Relaxed structures from a DFT study of a Si dangling bond (backed by three Si, a centre of the Pb family) near the interface of HfO2/SiO2 on Si(110)

They can include metastable forms and reference structures, such as a clean host or a free molecule. Learned potentials proposed many of the starting structures, and made any amorphous part.

A periodic cell (H7Hf68O260Si244, net moment 1 μB), relaxed in HSE06:
579
Lattice="10.8885 11.549 0 -10.8885 11.549 0 -0.6497 0.8591 35.8661" pbc="T T T"
Si 2.399 5.856 0.187
Si 2.399 17.405 0.187
Si -2.868 6 0.299
Si 1.175 7.91 0.331
Si -4.175 7.975 0.275
Si 6.713 7.976 0.274
Si -8.342 9.861 0.255
Si 2.546 9.861 0.255
Si -2.986 10.039 0.346
Si 7.903 10.039 0.346
Si -2.868 17.549 0.297
Si 1.175 19.459 0.331
Si -4.123 15.512 0.367
Si 6.765 15.512 0.368
Si -4.388 11.931 0.532
Si 6.501 11.931 0.533
Si -2.78 13.599 0.53
Si 8.109 13.599 0.531
Si -8.298 13.686 0.479
Si 2.59 13.686 0.479
Si 1.112 3.942 0.553
Si -9.652 11.775 0.569
Si 1.236 11.775 0.569
Si 1.112 15.491 0.554
Si 3.927 5.964 2.091
Si 3.927 17.513 2.092
Si -5.583 7.908 2.193
Si 5.305 7.908 2.192
Si -7 9.799 2.229
Si 3.888 9.799 2.23
Si -1.55 5.98 2.288
Si -0.167 7.918 2.293
Si -1.559 9.855 2.275
Si -5.537 15.618 2.284
Si 5.351 15.618 2.284
Si -1.55 17.529 2.285
Si -0.167 19.468 2.293
Si -1.559 21.404 2.275
Si -1.448 2.099 2.43
Si -5.709 11.755 2.407
Si 5.18 11.755 2.408
Si -1.448 13.647 2.43
Si -6.956 13.727 2.387
Si 3.932 13.727 2.387
Si -0.12 0.171 2.459
Si -0.193 4.057 2.457
Si -0.12 11.72 2.459
Si -0.193 15.606 2.457
Si 2.591 5.989 4.119
Si 2.591 17.537 4.12
Si -2.882 5.997 4.217
Si -4.271 7.894 4.168
Si 1.189 7.893 4.215
Si 6.618 7.895 4.167
Si -8.321 9.795 4.202
Si -2.895 9.809 4.213
Si 2.568 9.795 4.203
Si 7.994 9.81 4.214
Si -4.248 11.735 4.246
Si 6.64 11.735 4.247
Si -4.228 15.622 4.232
Si 6.66 15.622 4.234
Si -2.882 17.546 4.214
Si 1.189 19.442 4.215
Si 1.208 4.091 4.313
Si -9.64 11.734 4.311
Si 1.248 11.734 4.311
Si -8.347 13.708 4.273
Si -2.905 13.669 4.264
Si 2.541 13.708 4.273
Si 7.983 13.67 4.264
Si 1.208 15.64 4.314
Si -1.529 5.989 6.143
Si 3.914 5.98 6.096
Si -5.61 7.892 6.101
Si 5.278 7.892 6.099
Si -6.953 9.814 6.129
Si -1.53 9.811 6.144
Si 3.935 9.814 6.129
Si -5.61 11.749 6.149
Si 5.278 11.749 6.15
Si -5.604 15.613 6.136
Si 5.284 15.613 6.138
Si -1.528 17.538 6.139
Si 3.913 17.529 6.097
Si -1.529 21.36 6.144
Si -1.522 2.131 6.181
Si -0.167 4.069 6.223
Si -0.149 7.894 6.152
Si -0.169 11.742 6.163
Si 10.719 11.743 6.163
Si -6.954 13.686 6.158
Si -1.521 13.679 6.18
Si 3.933 13.687 6.159
Si -0.167 15.618 6.223
Si -0.15 19.444 6.152
Si -2.902 5.985 8.043
Si -4.28 7.89 8.03
Si 6.609 7.891 8.027
Si -9.662 11.746 8.029
Si 1.226 11.745 8.029
Si -2.902 17.535 8.038
Si 1.209 4.053 8.14
Si 2.578 5.967 8.065
Si 1.229 7.905 8.06
Si -8.307 9.825 8.064
Si -2.915 9.81 8.061
Si 2.583 9.825 8.065
Si 7.974 9.81 8.061
Si -4.255 11.755 8.063
Si 6.632 11.754 8.065
Si -8.316 13.683 8.074
Si -2.889 13.682 8.105
Si 2.571 13.683 8.075
Si 7.998 13.681 8.106
Si -4.252 15.603 8.06
Si 1.206 15.602 8.144
Si 6.636 15.603 8.062
Si 2.576 17.516 8.067
Si 1.227 19.454 8.062
Si -1.474 5.999 9.903
Si 5.246 7.887 9.948
Si -0.192 11.73 9.865
Si -1.479 17.55 9.899
Si -0.192 23.28 9.865
Si -1.485 2.125 10.013
Si 3.913 5.934 10.029
Si -5.645 7.887 9.95
Si -0.138 7.92 9.965
Si -6.977 9.83 10.024
Si -1.537 9.818 9.969
Si 3.909 9.827 10.028
Si -5.622 11.757 9.972
Si 5.267 11.753 9.975
Si -6.996 13.689 10.02
Si -1.485 13.673 10.013
Si 3.893 13.686 10.02
Si -5.582 15.58 10.001
Si 5.304 15.579 10.002
Si 3.91 17.482 10.031
Si -0.141 19.469 9.967
Si -1.537 21.368 9.97
Si -0.163 4.074 10.069
Si -0.168 15.625 10.073
Si -9.767 11.735 11.747
Si 1.122 11.733 11.748
Si -2.804 6.001 11.789
Si -4.188 7.88 11.774
Si 6.7 7.882 11.773
Si -4.223 11.77 11.845
Si 6.666 11.771 11.848
Si -8.522 13.72 11.847
Si 2.365 13.72 11.843
Si -4.035 15.573 11.798
Si 6.853 15.574 11.796
Si -2.807 17.55 11.795
Si 1.242 7.868 11.873
Si -2.859 9.826 11.927
Si 8.03 9.826 11.93
Si 1.249 19.424 11.867
Si 2.543 5.941 11.983
Si 2.519 9.844 11.964
Si -8.366 9.85 11.957
Si -2.788 13.607 11.972
Si 8.103 13.609 11.973
Si 2.539 17.49 11.987
Si 1.028 4.071 12.122
Si 1.022 15.622 12.124
Si -5.516 15.653 13.522
Si 5.371 15.653 13.52
Si -5.738 11.985 13.597
Si 5.149 11.986 13.598
Si -7.052 13.896 13.59
Si 3.834 13.896 13.588
Si -5.509 8.008 13.671
Si 5.384 8.005 13.671
Si -6.793 9.924 13.733
Si 4.099 9.922 13.736
Si -0.139 11.711 13.691
Si -1.558 17.533 13.739
Si -0.138 23.26 13.692
Si -1.612 5.992 13.792
Si 4.071 6.007 13.792
Si -0.084 7.781 13.775
Si -1.405 9.687 13.827
Si 4.07 17.556 13.792
Si -0.076 19.335 13.774
Si -1.404 21.235 13.829
Si -1.673 1.896 14.102
Si -0.452 3.989 14.139
Si -1.68 13.44 14.101
Si -0.456 15.525 14.148
O -9.666 11.862 14.665
O 1.219 11.864 14.664
H -5.017 12.238 14.846
H 5.865 12.24 14.85
H -2.601 6.202 14.885
O -4.542 8.334 14.957
O 6.361 8.325 14.951
O -7.595 14.335 15.117
O 3.292 14.335 15.116
O 0.82 7.796 15.18
O -5.256 15.509 15.189
O 5.632 15.508 15.187
O 0.826 19.342 15.178
O 3.51 5.478 15.281
O -2.147 9.333 15.263
O 3.51 17.026 15.282
O -2.141 20.882 15.268
O -7.043 9.705 15.358
O 3.858 9.702 15.362
O -2.649 13.019 15.393
O 8.245 13.022 15.393
O 0.234 4.228 15.647
O 0.234 15.766 15.65
Si -6.779 15.584 15.835
Si 4.109 15.583 15.834
Si -3.62 9.229 15.926
Si 7.272 9.228 15.924
O -4.043 10.788 16.108
O 6.848 10.789 16.099
Si -9.644 11.527 16.232
Si 1.243 11.53 16.231
O 0.421 10.146 16.365
O 0.425 21.691 16.363
Si 0.912 8.618 16.557
Si -3.273 12.13 16.622
Si 7.618 12.13 16.619
Si 0.915 20.163 16.556
Si -7.455 9.901 16.884
Si 3.434 9.903 16.885
O -8.201 11.34 16.919
O 2.687 11.342 16.914
O -10.389 12.683 17.013
O 0.501 12.687 17.013
Si -0.143 4.495 17.184
O 2.407 8.674 17.172
Si -0.153 16.042 17.183
O 2.409 20.219 17.173
O -1.499 5.374 17.348
O -3.701 8.493 17.345
O 7.182 8.498 17.346
O -1.512 16.92 17.337
O -6.841 15.47 17.423
O 4.048 15.468 17.422
O -4.351 12.965 17.522
O 6.54 12.963 17.521
O -2.101 11.65 17.634
O 8.787 11.645 17.632
O -0.058 8.028 17.677
O -0.057 19.574 17.674
O -0.473 3.158 18.021
O 1.042 5.252 17.986
O -0.481 14.707 18.024
O 1.03 16.802 17.985
O -6.376 9.912 18.089
O 4.51 9.916 18.091
Si 0.476 1.924 18.394
Si 0.474 13.476 18.395
O -3.839 5.888 18.64
O -3.846 17.439 18.637
Si -2.251 5.753 18.703
Si -2.258 17.302 18.696
O -8.957 13.859 19.001
O 1.929 13.865 19.002
Si -4.37 13.354 19.103
Si 6.52 13.353 19.102
O -1.911 18.877 19.146
O -1.908 7.328 19.154
Hf -4.034 7.94 19.175
Si -0.41 8.002 19.23
Hf -4.037 19.49 19.174
Si -0.412 19.549 19.226
O -3.585 14.72 19.336
O 7.305 14.72 19.337
Hf -7.238 15.265 19.337
Hf 3.652 15.266 19.337
Hf -1.766 11.135 19.488
Hf 9.122 11.134 19.487
O -0.109 1.014 19.636
Si 1.239 5.54 19.589
Si -6.663 9.486 19.648
Si 4.224 9.488 19.649
O -0.107 12.563 19.636
Si 1.234 17.086 19.587
O -6.113 7.912 19.665
O 4.772 7.913 19.664
O -5.877 13.608 19.744
O 5.013 13.607 19.744
O 2.824 5.567 19.818
O 2.819 17.111 19.811
O -3.169 9.626 19.877
O 7.719 9.626 19.877
O 0.583 6.982 19.979
O -0.512 9.441 19.963
O -3.621 12.167 19.964
O 7.269 12.167 19.964
O 0.579 18.529 19.979
O -0.514 20.986 19.961
O -1.898 4.987 20.084
O -8.15 9.804 20.131
O 2.736 9.806 20.132
O -1.902 16.54 20.079
O 0.567 4.37 20.47
O 0.562 15.918 20.471
O -5.876 16.336 20.498
O 5.014 16.339 20.498
Hf -3.899 4.556 20.719
O -5.648 10.134 20.72
O 5.24 10.134 20.722
Hf -3.9 16.106 20.717
O -4.189 6.726 21.009
O -4.194 18.275 21.008
Hf -9.277 13.01 21.064
Hf 1.611 13.012 21.065
O -7.889 14.496 21.122
O 3.001 14.497 21.121
Hf 4.486 6.647 21.415
Hf 4.493 18.198 21.419
O -1.853 11.292 21.526
O 9.036 11.288 21.526
Hf -3.973 10.768 21.595
Hf 6.916 10.767 21.595
O -7.716 12.032 21.793
O 3.172 12.032 21.794
Hf -0.796 4.657 21.921
Hf -0.8 16.22 21.92
O 3.089 7.971 22.023
O -10.166 11.2 21.983
O 0.721 11.202 21.984
Hf -6.298 13.653 21.972
Hf 4.59 13.652 21.972
O 3.094 19.52 22.024
O -1.345 7.46 22.1
Hf -8.403 9.999 22.14
Hf 2.484 10 22.141
O -4.501 14.615 22.057
O 6.388 14.615 22.059
O -1.348 18.999 22.098
Hf -0.896 9.442 22.232
Hf -0.898 20.983 22.229
O -2.814 5.033 22.514
O -2.82 16.582 22.513
O -3.098 9.217 22.594
O -5.232 12.008 22.624
O 5.657 12.008 22.624
O -3.098 20.762 22.593
O -1.446 2.881 22.7
O -1.443 14.441 22.701
O 1.01 2.159 22.814
O 3.395 5.582 22.788
Hf -3.153 7.127 22.808
O 1.012 13.708 22.816
O 3.399 17.131 22.788
Hf -3.159 18.675 22.808
O 0.947 8.786 22.942
O 0.947 20.331 22.937
O 0.512 5.555 22.982
O 0.518 17.104 22.982
O -5.281 7.398 23.101
O 5.602 7.397 23.1
Hf -0.753 12.436 23.235
Hf 10.137 12.428 23.234
Hf 1.778 6.979 23.447
Hf 1.781 18.528 23.447
O -7.134 14.444 23.713
O 3.756 14.443 23.713
Hf -3.316 14.457 23.749
O -7.107 10.019 23.76
O 3.781 10.019 23.76
Hf 7.572 14.45 23.75
O -1.095 10.502 23.892
O -2.659 12.533 23.876
O 8.229 12.523 23.879
O -1.094 22.043 23.889
O -4.914 16.232 24.452
O 5.974 16.23 24.452
Hf -6.879 16.39 24.525
Hf 4.01 16.39 24.526
Hf -6.012 8.49 24.62
Hf 4.874 8.489 24.619
O -4.612 10.124 24.631
O 6.276 10.122 24.629
Hf -5.926 11.677 24.573
Hf 4.962 11.675 24.573
O -2.559 6.711 24.749
Hf -8.981 13.848 24.73
Hf 1.908 13.848 24.73
O -2.56 18.261 24.749
O 3.329 7.109 24.829
O -4.838 13.417 24.804
O 6.051 13.414 24.804
O 3.332 18.659 24.83
O -10.692 12.703 25.004
O 0.195 12.708 25.005
O 2.088 4.278 25.263
O -7.762 12.329 25.252
O 3.126 12.328 25.252
O 2.089 15.828 25.263
O 0.688 6.801 25.358
Hf -2.617 10.533 25.407
Hf 8.272 10.533 25.405
O 0.689 18.351 25.358
O -2.944 3.515 25.647
O -2.944 15.067 25.648
Hf -3.745 5.441 26.012
O -5.027 7.083 25.998
O -1.215 9.188 25.984
Hf -3.746 16.992 26.014
O -5.029 18.633 25.998
O -1.214 20.738 25.985
Hf -1.094 7.317 26.114
Hf -1.093 18.867 26.114
O -1.989 12.017 26.465
O 8.901 12.015 26.465
O -6.389 9.225 26.591
O 4.498 9.226 26.591
O -5.65 11.803 26.633
O 5.238 11.802 26.633
O 3.893 5.411 26.651
Hf -4.449 13.892 26.745
Hf 6.438 13.891 26.746
O 3.894 16.96 26.652
Hf 1.754 5.676 26.8
Hf 1.754 17.226 26.801
O -9.288 13.603 26.881
O 1.6 13.604 26.882
Hf -10.985 12.074 27.046
Hf -0.097 12.076 27.046
O -3.533 9.866 27.082
O 7.355 9.866 27.079
O -6.48 14.111 27.21
O 4.407 14.111 27.21
O -2.307 6.13 27.325
O -2.307 17.68 27.325
O -9.156 10.836 27.372
O 1.732 10.836 27.372
Hf -7.642 12.352 27.408
Hf 3.246 12.351 27.409
O -4.658 15.82 27.412
O 6.23 15.819 27.411
Hf -6.435 7.336 27.459
Hf 4.453 7.336 27.459
O 0.145 4.681 27.572
O 2.439 7.541 27.605
O 0.145 16.23 27.572
O 2.441 19.09 27.605
Hf -5.185 10.209 27.913
Hf 5.704 10.208 27.912
O -0.133 7.423 27.98
O -0.132 18.971 27.98
Hf 1.116 9.041 28.271
Hf 1.117 20.589 28.271
Hf -6.49 15.737 28.427
Hf 4.399 15.737 28.428
O -0.424 1.765 28.475
O 2.459 4.557 28.47
O -0.494 10.461 28.485
O -4.053 13.159 28.506
O 6.835 13.16 28.506
O -0.424 13.315 28.476
O 2.459 16.106 28.471
O -0.493 22.01 28.485
Hf 1.036 3.052 28.698
Hf 1.037 14.601 28.699
O -5.556 8.506 28.934
O 5.333 8.506 28.934
Hf -1.121 5.679 28.982
O -6.608 11.438 29.011
O 4.281 11.437 29.012
Hf -1.121 17.228 28.981
O -5.988 17.615 29.03
O 4.902 17.615 29.03
O -8.26 13.385 29.263
O 2.629 13.384 29.264
O -2.634 4.626 29.732
O -2.831 11.292 29.691
O 8.058 11.293 29.689
O -2.633 16.175 29.732
Si -1.36 10.654 29.852
Si -1.36 22.202 29.851
Si -3.573 12.702 29.966
Si 7.315 12.702 29.966
O 0.192 4.344 30.135
O 1.746 8.96 30.074
O 0.192 15.893 30.135
O 1.746 20.508 30.075
O -6.212 14.846 30.326
O 4.677 14.846 30.326
O -1.629 9.189 30.376
O -1.631 20.737 30.373
O -1.165 6.749 30.645
Hf -5.53 7.231 30.634
Hf 5.359 7.231 30.635
Hf -6.788 12.69 30.587
Hf 4.101 12.69 30.587
O -2.557 13.747 30.632
O 8.331 13.747 30.632
O -1.164 18.298 30.645
O -0.449 11.505 30.873
O -4.863 12.458 30.897
O 6.026 12.457 30.898
O -0.45 23.053 30.873
O -3.667 7.588 31.021
O -3.667 19.135 31.023
Si -2.718 3.746 31.073
Si -2.718 15.296 31.073
Si -2.104 7.915 31.215
Si -2.104 19.464 31.215
O -6.899 8.397 31.384
O 3.989 8.397 31.384
Si 2.397 8.492 31.496
Si 2.397 20.041 31.497
O 0.429 2.325 31.653
Si 0.051 3.906 31.706
O 0.43 13.875 31.653
Si 0.051 15.455 31.707
Si -5.696 15.601 31.721
Si 5.193 15.601 31.721
O -6.047 17.149 31.705
O 4.842 17.149 31.704
O 1.792 7.051 31.919
O -4.1 15.454 31.882
O 6.789 15.453 31.882
O 1.792 18.6 31.919
O -1.5 4.088 32.109
O -7.592 11.785 32.129
O 3.297 11.785 32.129
Si -11.103 12.456 32.138
Si -0.215 12.457 32.138
O -1.5 15.637 32.109
O 1.101 4.67 32.663
O 1.996 9.523 32.658
O 1.101 16.219 32.664
O 1.996 21.072 32.658
O -1.912 8.317 32.77
O -6.459 14.67 32.831
O 4.43 14.67 32.831
O -1.91 19.868 32.769
O -1.599 12.662 32.941
O 9.289 12.662 32.941
Si -8.604 11.033 33.141
Si 2.285 11.033 33.141
O -10.02 11.796 33.118
O 0.868 11.796 33.118
Si 1.287 6.203 33.185
Si 1.288 17.752 33.186
O -0.179 6.624 33.681
O -0.179 18.174 33.681
Si -1.311 7.675 34.099
Si -1.311 19.225 34.098
O 2.271 6.416 34.478
Si -1.922 12.702 34.514
Si 8.966 12.702 34.514
Si -6.527 14.62 34.458
Si 4.362 14.62 34.459
O 2.271 17.965 34.478
O -8.141 10.935 34.704
O 2.747 10.935 34.704
O -2.464 6.884 34.905
H -5.725 8.802 34.949
H 5.164 8.802 34.948
O -2.711 11.336 34.908
O 8.177 11.336 34.908
O -2.737 14.042 34.937
O 8.151 14.043 34.938
O -8.068 14.627 34.943
O 2.821 14.627 34.943
O -2.466 18.433 34.902
O -0.632 8.829 35.008
O -5.846 13.252 35.012
O 5.042 13.252 35.013
O -5.765 15.966 34.966
O 5.123 15.966 34.966
O -0.633 20.378 35.009
O -0.507 1.25 35.245
O -0.507 12.799 35.245
H -0.483 4.626 35.283
H -0.483 16.175 35.284
